Relaxed structures: Fm-3m Au(110) on P-43m Cu3TaSe4(110)

4 cells of Au(110) on 1 of Cu3TaSe4(110), with [1-10] along [001]; the film is strained by −3.4% and −3.4% in the plane and +5.6% along its normal. The learned potential PET-MAD placed the film on the substrate, for up to three pairs of terminations. DFT then relaxed up to 6 Å on each side of the interface, with the rest of the substrate held and the rest of the film rigid, and the same atoms of each slab alone.

The interface (Au32Cu15Se20Ta5), relaxed in r2SCAN+rVV10:
72
Lattice="5.6194 0 0 0 7.947 0 0 0 46.08" pbc="T T F"
Se 4.286 4.203 7.117
Cu 3.056 6.09 7.613
Se 1.407 2.013 9.066
Cu 0.009 3.996 9.134
Ta 2.814 3.965 9.082
Se 1.389 6.023 9.229
Se 4.221 0.001 11.106
Cu 2.747 1.962 11.086
Se 4.204 3.929 11.097
Cu 2.856 5.931 11.155
Cu 0 0 13.101
Ta 2.81 0 13.101
Se 1.397 1.998 13.101
Se 1.397 5.949 13.101
Se 4.222 0 15.099
Cu 2.81 1.987 15.088
Se 4.222 3.973 15.077
Cu 2.81 5.96 15.088
Se 1.397 1.976 17.075
Cu 0 3.973 17.075
Ta 2.81 3.973 17.075
Se 1.397 5.971 17.075
Se 4.222 0 19.051
Cu 2.81 1.987 19.062
Se 4.222 3.973 19.072
Cu 2.81 5.96 19.062
Cu 0 0 21.048
Ta 2.81 0 21.048
Se 1.397 1.998 21.048
Se 1.397 5.949 21.048
Cu 2.772 1.992 23.027
Se 4.099 4.015 23.042
Se 4.195 0.011 23.062
Cu 2.724 6.009 23.094
Se 1.182 1.986 24.857
Ta 2.647 3.962 25.022
Cu 5.474 4.034 25.023
Se 1.281 6.002 25.071
Se 4.056 3.988 27.008
Au 2.367 1.836 27.12
Cu 2.39 5.797 27.221
Au 0.967 7.733 28.316
Au 3.817 7.752 28.305
Au 0.951 3.857 28.492
Au 5.17 1.798 29.775
Au 5.175 5.831 29.815
Au 2.373 1.815 29.882
Au 2.385 5.797 29.861
Au 3.765 3.811 31.296
Au 0.921 3.805 31.405
Au 3.74 7.782 31.41
Au 0.913 7.792 31.471
Au 2.317 1.846 32.897
Au 5.106 1.841 32.923
Au 2.312 5.776 32.9
Au 5.107 5.779 32.92
Au 0.889 3.809 34.459
Au 3.699 3.809 34.459
Au 0.889 7.783 34.459
Au 3.699 7.783 34.459
Au 2.297 1.822 35.988
Au 5.106 1.822 35.988
Au 2.297 5.795 35.988
Au 5.106 5.795 35.988
Au 0.892 3.807 37.601
Au 3.702 3.807 37.601
Au 0.892 7.78 37.601
Au 3.702 7.78 37.601
Au 2.299 1.821 39.018
Au 5.109 1.821 39.018
Au 2.299 5.795 39.018
Au 5.109 5.795 39.018

The strained slab of Fm-3m Au(110) alone (Au32), relaxed in r2SCAN+rVV10:
32
Lattice="5.6194 0 0 0 7.947 0 0 0 24" pbc="T T F"
Au 0.592 3.725 6.699
Au 3.401 3.725 6.699
Au 0.592 7.698 6.699
Au 3.401 7.698 6.699
Au 1.996 1.738 8.116
Au 4.805 1.738 8.116
Au 1.996 5.711 8.116
Au 4.805 5.711 8.116
Au 0.589 3.725 9.715
Au 3.399 3.725 9.715
Au 0.589 7.698 9.715
Au 3.399 7.698 9.715
Au 1.994 1.738 11.225
Au 4.803 1.738 11.225
Au 1.994 5.712 11.225
Au 4.803 5.712 11.225
Au 0.588 3.725 12.78
Au 3.398 3.725 12.78
Au 0.588 7.698 12.78
Au 3.398 7.698 12.78
Au 1.996 1.738 14.309
Au 4.805 1.738 14.309
Au 1.996 5.711 14.309
Au 4.805 5.711 14.309
Au 0.591 3.723 15.922
Au 3.401 3.723 15.922
Au 0.591 7.696 15.922
Au 3.401 7.696 15.922
Au 1.998 1.737 17.34
Au 4.808 1.737 17.34
Au 1.998 5.71 17.34
Au 4.808 5.71 17.34
